Relaxed surfaces of Ba3H5I (Cmcm)

Miller indices refer to the conventional cell with roughly a = 4.4 Å, b = 14.2 Å, c = 12.8 Å. A slab's termination, or an adsorbate's site, needn't be the most stable one. Unless it was free, the lattice is the bulk crystal's, which may come from another functional.

A (010) slab (12 Ba, 20 H and 4 I atoms), relaxed in r2SCAN:
36
Lattice="4.3713 0 0 0 12.8071 0 0 0 28.2577" pbc="T T F"
H 0 0.984 7.955
H 0 5.42 7.955
I 0 9.605 8.067
Ba 2.186 6.79 8.777
Ba 2.186 12.421 8.777
Ba 0 3.202 9.505
H 2.186 1.833 10.111
H 2.186 4.571 10.111
H 0 0.048 10.579
H 0 6.356 10.579
H 2.186 8.205 11.057
H 2.186 11.006 11.057
Ba 0 9.605 11.759
Ba 2.186 0.439 12.365
Ba 2.186 5.965 12.365
I 0 3.202 13.283
H 0 7.245 13.272
H 0 11.965 13.272
H 2.186 0.842 14.986
H 2.186 5.562 14.986
I 2.186 9.605 14.974
Ba 0 6.842 15.892
Ba 0 12.368 15.892
Ba 2.186 3.202 16.498
H 0 1.801 17.201
H 0 4.602 17.201
H 2.186 6.452 17.679
H 2.186 12.759 17.679
H 0 8.236 18.147
H 0 10.974 18.147
Ba 2.186 9.605 18.753
Ba 0 0.386 19.481
Ba 0 6.017 19.481
I 2.186 3.202 20.191
H 2.186 7.387 20.302
H 2.186 11.823 20.302

A (021) slab (24 Ba, 40 H and 8 I atoms), relaxed in r2SCAN:
72
Lattice="8.7426 0 0 2.1857 14.6245 0 0 0 28.1665" pbc="T T F"
H 6.557 2.887 8.166
H 2.188 3.092 8.19
H 4.619 7.119 8.392
H 8.492 7.118 8.408
H 2.18 8.49 8.408
Ba 2.185 5.879 8.602
Ba 6.555 5.441 8.77
Ba 4.334 2.165 9.607
Ba 8.781 2.16 9.6
Ba 4.276 9.437 9.608
Ba 8.839 9.425 9.642
H 8.859 4.745 9.77
H 4.253 4.753 9.781
H 6.563 10.681 9.792
H 2.184 10.782 10.051
I 4.372 14.019 10.279
I 8.744 14.045 10.29
H 6.555 3.647 10.789
H 2.185 3.23 11.099
I 6.555 7.484 11.814
I 2.189 7.464 11.879
H 4.37 10.372 12.069
H 8.75 10.37 12.139
H 4.454 2.041 12.258
H 8.658 2.03 12.251
Ba 6.569 11.937 12.256
Ba 2.18 11.979 12.316
Ba 4.369 4.622 12.388
Ba 8.746 4.605 12.374
Ba 2.189 1.24 13.536
Ba 6.551 1.04 13.637
H 6.553 3.942 13.712
H 2.266 14.304 13.684
H 6.472 14.265 13.677
H 2.19 3.982 13.756
H 8.739 12.665 14.005
H 4.375 12.186 14.161
H 8.738 6.245 14.41
H 4.375 6.284 14.455
Ba 4.377 9.186 14.529
H 2.105 10.547 14.483
H 6.642 10.586 14.49
Ba 8.739 8.987 14.631
Ba 2.183 5.622 15.792
Ba 6.56 5.605 15.778
H 2.27 8.196 15.916
H 6.475 8.186 15.909
Ba 2.191 12.872 15.85
Ba 6.545 12.914 15.91
H 4.364 14.481 16.027
H 8.744 14.479 16.097
I 8.739 2.763 16.288
I 4.373 2.742 16.352
H 8.744 6.996 17.068
H 4.373 6.58 17.377
I 4.37 10.806 17.877
I 8.742 10.832 17.888
H 2.187 14.069 18.116
H 2.069 5.482 18.397
H 6.675 5.474 18.386
H 6.551 14.171 18.375
Ba 2.089 0.802 18.525
Ba 6.653 0.79 18.559
Ba 2.147 8.067 18.567
Ba 6.594 8.062 18.559
Ba 4.373 4.786 19.396
Ba 8.744 4.348 19.564
H 8.748 1.737 19.758
H 2.437 3.108 19.758
H 6.309 3.108 19.775
H 8.74 7.134 19.976
H 4.371 7.34 20.001

A (1 11 0) slab (54 Ba, 90 H and 18 I atoms), relaxed in r2SCAN:
162
Lattice="12.8071 0 0 0 25.0575 0 0 0 28.3688" pbc="T T F"
I 3.202 21.685 7.93
H 7.337 21.81 7.947
H 11.873 21.81 7.947
Ba 0.397 19.561 8.371
Ba 6.006 19.561 8.371
I 3.202 0.924 9.236
H 7.396 0.951 9.162
H 11.814 0.951 9.162
H 0.101 17.053 9.297
H 6.303 17.053 9.297
H 1.879 14.505 9.35
H 4.525 14.505 9.35
Ba 9.605 21.398 9.397
Ba 0.413 23.727 9.37
Ba 5.99 23.727 9.37
Ba 3.202 12.381 9.553
H 8.127 19.332 9.553
H 11.084 19.332 9.553
Ba 6.887 14.44 10.298
Ba 12.324 14.44 10.298
H 1.855 18.857 10.375
H 4.548 18.857 10.375
I 3.202 5.09 10.524
H 7.409 5.109 10.475
H 11.801 5.109 10.475
H 0.855 12.209 10.49
H 5.549 12.209 10.49
Ba 3.202 16.481 10.527
H 0.215 21.122 10.456
H 6.189 21.122 10.456
Ba 0.385 2.828 10.61
Ba 6.019 2.828 10.61
H 8.217 23.292 10.623
H 10.994 23.292 10.623
Ba 9.605 0.528 10.682
I 9.605 12.057 10.664
I 3.202 9.296 11.547
H 1.82 23.084 11.54
H 4.584 23.084 11.54
Ba 6.853 18.478 11.616
Ba 12.357 18.478 11.616
Ba 3.202 20.776 11.646
H 6.474 0.204 11.664
H 12.737 0.204 11.664
H 7.382 9.1 11.661
H 11.828 9.1 11.661
H 0.804 16.127 11.842
H 5.6 16.127 11.842
H 8.243 2.442 11.883
H 10.968 2.442 11.883
Ba 0.384 6.915 11.933
Ba 6.019 6.915 11.933
Ba 9.605 4.726 12.001
I 9.605 16.155 11.973
H 1.809 2.163 12.772
H 4.595 2.163 12.772
Ba 0.302 11.125 12.837
Ba 6.102 11.125 12.837
H 7.16 13.63 12.756
H 12.051 13.63 12.756
Ba 6.824 22.683 12.789
Ba 12.387 22.683 12.789
Ba 3.202 24.961 12.849
I 3.202 13.533 12.885
H 0.032 4.34 12.956
H 6.372 4.34 12.956
Ba 9.605 8.894 13.121
H 0.831 20.326 13.076
H 5.572 20.326 13.076
I 9.605 20.356 13.069
H 8.201 6.581 13.285
H 11.01 6.581 13.285
Ba 6.83 1.834 14.029
Ba 12.381 1.834 14.029
Ba 3.202 4.055 14.149
H 1.828 6.336 14.068
H 4.575 6.336 14.068
I 3.202 17.742 14.081
H 7.236 17.76 14.119
H 11.975 17.76 14.119
H 0 8.603 14.184
H 6.404 8.603 14.184
Ba 9.605 13.152 14.219
H 8.232 10.871 14.3
H 10.979 10.871 14.3
Ba 0.426 15.372 14.34
Ba 5.977 15.372 14.34
H 0.832 24.504 14.25
H 5.571 24.504 14.25
I 9.605 24.523 14.288
H 1.797 10.626 15.084
H 4.606 10.626 15.084
Ba 3.202 8.313 15.248
I 3.202 21.909 15.3
H 7.235 21.938 15.293
H 11.976 21.938 15.293
H 6.435 12.867 15.413
H 12.775 12.867 15.413
I 9.605 3.674 15.484
Ba 6.705 6.082 15.532
Ba 12.505 6.082 15.532
Ba 9.605 17.304 15.52
H 0.756 3.577 15.613
H 5.647 3.577 15.613
H 8.212 15.044 15.597
H 10.998 15.044 15.597
Ba 0.421 19.581 15.58
Ba 5.983 19.581 15.58
I 3.202 1.052 16.396
Ba 6.788 10.292 16.436
Ba 12.423 10.292 16.436
Ba 3.202 12.481 16.368
H 7.207 1.08 16.527
H 12.003 1.08 16.527
H 1.839 14.765 16.486
H 4.564 14.765 16.486
H 0.979 8.107 16.708
H 5.425 8.107 16.708
H 0.07 17.002 16.705
H 6.333 17.002 16.705
Ba 9.605 21.489 16.723
I 9.605 7.91 16.822
H 8.223 19.18 16.829
H 10.987 19.18 16.829
Ba 0.45 23.786 16.753
Ba 5.954 23.786 16.753
I 3.202 5.15 17.705
Ba 3.202 16.679 17.687
H 1.813 18.973 17.746
H 4.59 18.973 17.746
Ba 9.605 0.725 17.841
I 9.605 12.117 17.845
Ba 6.788 14.379 17.759
Ba 12.422 14.379 17.759
H 7.258 4.998 17.879
H 11.952 4.998 17.879
H 1.006 12.098 17.894
H 5.398 12.098 17.894
H 6.618 21.143 17.913
H 12.592 21.143 17.913
H 8.259 23.408 17.994
H 10.952 23.408 17.994
Ba 0.483 2.767 18.071
Ba 5.92 2.767 18.071
Ba 9.605 4.825 18.816
H 1.723 22.933 18.816
H 4.68 22.933 18.816
H 8.282 2.702 19.019
H 10.928 2.702 19.019
Ba 6.817 18.537 18.999
Ba 12.394 18.537 18.999
Ba 3.202 20.866 18.972
H 6.504 0.154 19.071
H 12.706 0.154 19.071
I 9.605 16.283 19.132
H 0.993 16.256 19.206
H 5.411 16.256 19.206
Ba 6.801 22.704 19.998
Ba 12.41 22.704 19.998
H 0.934 20.454 20.421
H 5.47 20.454 20.421
I 9.605 20.579 20.439
